Relaxed crystal structures

CsH2AsO4 (Fdd2), relaxed in r2SCAN+rVV10:
{"group": "Fdd2", "cell": {"a": 11.021, "b": 11.545, "c": 7.793}, "sites": [["Cs", "8a", 0, 0, 0.515], ["As", "8a", 0, 0, -0.0024], ["O", "16b", 0.1209, -0.028, 0.1336], ["O", "16b", 0.0287, 0.1191, -0.1147], ["H", "16b", 0.1814, 0.0403, 0.1338]]}

MoO3·2H2O (P21), relaxed in r2SCAN+rVV10:
{"group": "P2_1", "cell": {"a": 5.267, "b": 5.104, "c": 6.985, "beta": 87.08}, "sites": [["Mo", "2a", 0.2393, 0.035, 0.0464], ["O", "2a", 0.9415, 0.2065, 0.0331], ["O", "2a", 0.4479, 0.31, 0.0265], ["O", "2a", 0.2359, 0.9589, 0.2852], ["O", "2a", 0.2541, 0.0494, 0.7151], ["O", "2a", 0.2432, 0.5392, 0.5459], ["H", "2a", 0.2994, 0.2016, 0.6354], ["H", "2a", 0.2853, 0.8868, 0.6436], ["H", "2a", 0.245, 0.5883, 0.4118], ["H", "2a", 0.0629, 0.5241, 0.5847]]}

LiMoO3(OH)·H2O (P21), relaxed in r2SCAN+rVV10:
{"group": "P2_1", "cell": {"a": 5.344, "b": 5.384, "c": 6.427, "beta": 96.21}, "sites": [["Mo", "2a", 0.2439, 0.035, 0.0327], ["O", "2a", 0.948, 0.1848, 0.0318], ["O", "2a", 0.4394, 0.294, 0.0191], ["O", "2a", 0.3094, 0.9338, 0.2925], ["O", "2a", 0.2243, 0.0033, 0.7102], ["O", "2a", 0.2194, 0.5019, 0.5246], ["Li", "2a", 0.4559, 0.1789, 0.5463], ["H", "2a", 0.2266, 0.8303, 0.6683], ["H", "2a", 0.0632, 0.5209, 0.4259], ["H", "2a", 0.1592, 0.4521, 0.6553]]}

LiWO3(OH)·H2O (P21), relaxed in r2SCAN+rVV10:
{"group": "P2_1", "cell": {"a": 5.284, "b": 5.316, "c": 6.558, "beta": 95.88}, "sites": [["W", "2a", 0.2484, 0.025, 0.0321], ["O", "2a", 0.9499, 0.1956, 0.0247], ["O", "2a", 0.4475, 0.296, 0.0152], ["O", "2a", 0.3059, 0.9493, 0.296], ["O", "2a", 0.2257, 0.009, 0.7124], ["O", "2a", 0.2153, 0.5089, 0.5216], ["Li", "2a", 0.4521, 0.1865, 0.5423], ["H", "2a", 0.2267, 0.836, 0.6651], ["H", "2a", 0.0624, 0.5291, 0.4202], ["H", "2a", 0.1449, 0.4507, 0.644]]}

NaWO3(OH)·H2O (P21), relaxed in r2SCAN+rVV10:
{"group": "P2_1", "cell": {"a": 5.403, "b": 5.488, "c": 6.65, "beta": 96.85}, "sites": [["W", "2a", 0.2573, 0.025, 0.0149], ["O", "2a", 1.0285, 0.2632, -0.0383], ["O", "2a", 0.5253, 0.1993, -0.0385], ["O", "2a", 0.3003, 1.0184, 0.2816], ["O", "2a", 0.7885, 0.4046, 0.2758], ["O", "2a", 0.8257, -0.0593, 0.4398], ["Na", "2a", 0.4936, 0.6535, 0.4086], ["H", "2a", 0.7895, 0.2299, 0.3013], ["H", "2a", 0.9689, -0.06, 0.5493], ["H", "2a", 0.9013, -0.1133, 0.3218]]}

LiWO3(OH)·H2O (P1), relaxed in r2SCAN+rVV10:
{"group": "P1", "cell": {"a": 5.375, "b": 5.38, "c": 6.578, "alpha": 96.84, "beta": 93.74, "gamma": 90.39}, "sites": [["W", "1a", 0.264, 0.025, 0.032], ["W", "1a", 0.7686, 0.5186, 0.986], ["O", "1a", -0.018, 0.193, -0.0173], ["O", "1a", 1.0592, 0.6849, 0.9654], ["O", "1a", 0.4822, 0.282, 0.0523], ["O", "1a", 0.5697, 0.7807, 1.034], ["O", "1a", 0.2505, -0.0138, 0.2946], ["O", "1a", 0.6823, 0.4267, 0.7228], ["O", "1a", 0.8377, 0.5116, 0.2988], ["O", "1a", 0.3155, 0.9396, 0.7248], ["O", "1a", 0.7807, 0.0146, 0.4866], ["O", "1a", 0.1951, 0.4501, 0.5627], ["Li", "1a", 0.424, 0.1775, 0.5499], ["Li", "1a", 0.0831, 0.8027, 0.4755], ["H", "1a", 0.6902, 0.556, 0.3705], ["H", "1a", 0.4343, 0.806, 0.7043], ["H", "1a", 0.8125, 0.1605, 0.5901], ["H", "1a", 0.7927, 0.0805, 0.3563], ["H", "1a", 0.0432, 0.4264, 0.4676], ["H", "1a", 0.1436, 0.4998, 0.7006]]}

NaWO3(OH)·H2O (P21), relaxed in r2SCAN+rVV10:
{"group": "P2_1", "cell": {"a": 5.34, "b": 5.347, "c": 6.782, "beta": 96.86}, "sites": [["W", "2a", 0.2485, 0.915, 0.0283], ["O", "2a", 0.0356, 0.2256, 0.9514], ["O", "2a", 0.5328, 0.1511, 0.9599], ["O", "2a", 0.3076, 0.0068, 0.2783], ["O", "2a", 0.7961, 0.3776, 0.2786], ["O", "2a", 0.8231, 0.911, 0.4398], ["Na", "2a", 0.4987, 0.6115, 0.407], ["H", "2a", 0.7888, 0.2009, 0.3148], ["H", "2a", 0.9694, 0.9074, 0.5473], ["H", "2a", 0.8872, 0.8405, 0.3234]]}

KWO3(OH)·H2O (P21), relaxed in r2SCAN+rVV10:
{"group": "P2_1", "cell": {"a": 5.44, "b": 5.344, "c": 7.818, "beta": 107.67}, "sites": [["W", "2a", 0.2592, 0.035, 0.0239], ["O", "2a", 1.0118, 0.2462, 0.0461], ["O", "2a", 0.5138, 0.2585, 0.0426], ["O", "2a", 0.3534, 0.9027, 0.2426], ["O", "2a", 0.8686, 0.5715, 0.2508], ["O", "2a", 0.3907, 0.4271, 0.4076], ["K", "2a", 0.8915, 0.0677, 0.3373], ["H", "2a", 0.0536, 0.5396, 0.2924], ["H", "2a", 0.436, 0.5626, 0.3394], ["H", "2a", 0.5039, 0.446, 0.5313]]}

NaWO3(OH)·H2O (P21), relaxed in r2SCAN+rVV10:
{"group": "P2_1", "cell": {"a": 5.504, "b": 5.462, "c": 6.747, "beta": 96.73}, "sites": [["W", "2a", 0.2452, 0.022, 0.9805], ["O", "2a", -0.0023, 0.2339, 0.9704], ["O", "2a", 0.494, 0.2312, 0.971], ["O", "2a", 0.2803, 0.005, 0.2819], ["O", "2a", 0.7903, 0.4188, 0.2744], ["O", "2a", 0.8103, 0.9975, 0.4686], ["Na", "2a", 0.5327, 0.6894, 0.4126], ["H", "2a", 0.123, -0.039, 0.3232], ["H", "2a", 0.9493, 0.9937, 0.5745], ["H", "2a", 0.8188, 0.1507, 0.3911]]}

NaWO3(OH)·H2O (P21), relaxed in r2SCAN+rVV10:
{"group": "P2_1", "cell": {"a": 5.278, "b": 5.459, "c": 6.888, "beta": 94.44}, "sites": [["W", "2a", 0.2431, 0.915, 0.0141], ["O", "2a", 0.0493, 0.2519, 1.0395], ["O", "2a", 0.5479, 0.1715, 1.0459], ["O", "2a", 0.2815, -0.0938, 0.2727], ["O", "2a", 0.7463, 0.5504, 0.2607], ["O", "2a", 0.8399, 0.9906, 0.4836], ["Na", "2a", 0.5002, 0.7551, 0.5983], ["H", "2a", 0.6901, 0.7184, 0.2611], ["H", "2a", 0.956, 1.0312, 0.5977], ["H", "2a", 0.9639, -0.047, 0.3899]]}

AgWO3(OH)·H2O (P21), relaxed in r2SCAN:
{"group": "P2_1", "cell": {"a": 5.501, "b": 5.502, "c": 7.043, "beta": 98.78}, "sites": [["W", "2a", 0.257, 0.025, 0.0193], ["O", "2a", 0.0192, 0.2471, 1.0047], ["O", "2a", 0.5128, 0.2211, 1.007], ["O", "2a", 0.2967, -0.0474, 0.2735], ["O", "2a", 0.8017, 0.4674, 0.2669], ["O", "2a", 0.8628, 1.0141, 0.4229], ["Ag", "2a", 0.556, 0.6892, 0.4572], ["H", "2a", 0.8024, 0.2964, 0.3063], ["H", "2a", 0.966, 1.0234, 0.5508], ["H", "2a", 0.9808, 0.9571, 0.3417]]}

AgWO3(OH)·H2O (P21), relaxed in r2SCAN+rVV10:
{"group": "P2_1", "cell": {"a": 5.468, "b": 5.39, "c": 7.08, "beta": 98.78}, "sites": [["W", "2a", 0.2517, 0.02, 0.9817], ["O", "2a", 0.0332, 0.2607, 1.0027], ["O", "2a", 0.5294, 0.2016, 1.0041], ["O", "2a", 0.2883, 0.9501, 0.271], ["O", "2a", 0.8072, 0.4687, 0.2722], ["O", "2a", 0.8606, 0.0137, 0.4171], ["Ag", "2a", 0.5539, 0.6888, 0.4595], ["H", "2a", 0.1218, 0.9342, 0.3057], ["H", "2a", 0.9649, 1.0334, 0.5428], ["H", "2a", 0.8352, 0.1806, 0.3582]]}

LiWO3(OH)·H2O (Pc), relaxed in r2SCAN+rVV10:
{"group": "Pc", "cell": {"a": 7.314, "b": 5.175, "c": 5.36, "beta": 83.64}, "sites": [["W", "2a", 0.973, 0.2634, 0.032], ["O", "2a", 0.9657, 0.0462, 0.2991], ["O", "2a", 0.0428, 0.5562, 0.1906], ["O", "2a", 0.2559, 0.1695, 0.954], ["O", "2a", 0.7388, 0.3243, 0.0251], ["O", "2a", 0.4809, 0.6685, -0.0619], ["Li", "2a", 0.2712, -0.1649, 0.0953], ["H", "2a", 0.3351, 0.315, 0.9775], ["H", "2a", 0.5765, 0.5555, -0.0064], ["H", "2a", 0.5447, 0.746, 0.788]]}

LiWO3(OH)·H2O (P21), relaxed in r2SCAN+rVV10:
{"group": "P2_1", "cell": {"a": 5.341, "b": 5.315, "c": 6.735, "beta": 98.85}, "sites": [["W", "2a", 0.2483, 0.945, 0.0267], ["O", "2a", 0.0505, 0.2766, 1.0206], ["O", "2a", 0.5555, 0.1892, 1.0325], ["O", "2a", 0.3056, 0.952, 0.2921], ["O", "2a", 0.787, 0.5493, 0.2757], ["O", "2a", 0.7693, 0.9884, 0.4967], ["Li", "2a", 0.5579, 0.6618, 0.4586], ["H", "2a", 0.8405, 0.7234, 0.2807], ["H", "2a", 0.9344, 0.9962, 0.5889], ["H", "2a", 0.791, 0.0964, 0.3846]]}

AgWO3(OH)·H2O (P21), relaxed in r2SCAN+rVV10:
{"group": "P2_1", "cell": {"a": 5.464, "b": 5.45, "c": 6.989, "beta": 99}, "sites": [["W", "2a", 0.2596, 0.025, 0.0192], ["O", "2a", 0.0361, 0.2648, 0.0052], ["O", "2a", 0.5306, 0.2064, 0.0099], ["O", "2a", 0.2936, 0.9486, 0.275], ["O", "2a", 0.8065, 0.4699, 0.2685], ["O", "2a", 0.8596, 0.0153, 0.4187], ["Ag", "2a", 0.5562, 0.6876, 0.459], ["H", "2a", 0.8063, 0.2965, 0.3083], ["H", "2a", 0.9636, 0.0255, 0.5483], ["H", "2a", 0.9781, 0.9545, 0.3377]]}

AgWO3(OH)·H2O (P21), relaxed in r2SCAN+rVV10:
{"group": "P2_1", "cell": {"a": 5.567, "b": 4.868, "c": 7.569, "beta": 106.11}, "sites": [["Ag", "2a", 0.0493, 0, 0.1211], ["W", "2a", 0.2604, 0.5841, 0.5301], ["O", "2a", 0.0314, 0.3528, 0.5802], ["O", "2a", 0.1775, 0.4748, 0.2599], ["O", "2a", 0.3413, 0.7884, 0.7337], ["O", "2a", 0.3095, 0.1987, 0.9537], ["O", "2a", 0.4657, 0.8694, 0.4217], ["H", "2a", 0.3102, 0.0603, 0.8583], ["H", "2a", 0.3392, 0.4482, 0.2361], ["H", "2a", 0.4677, 0.1896, 0.0512]]}
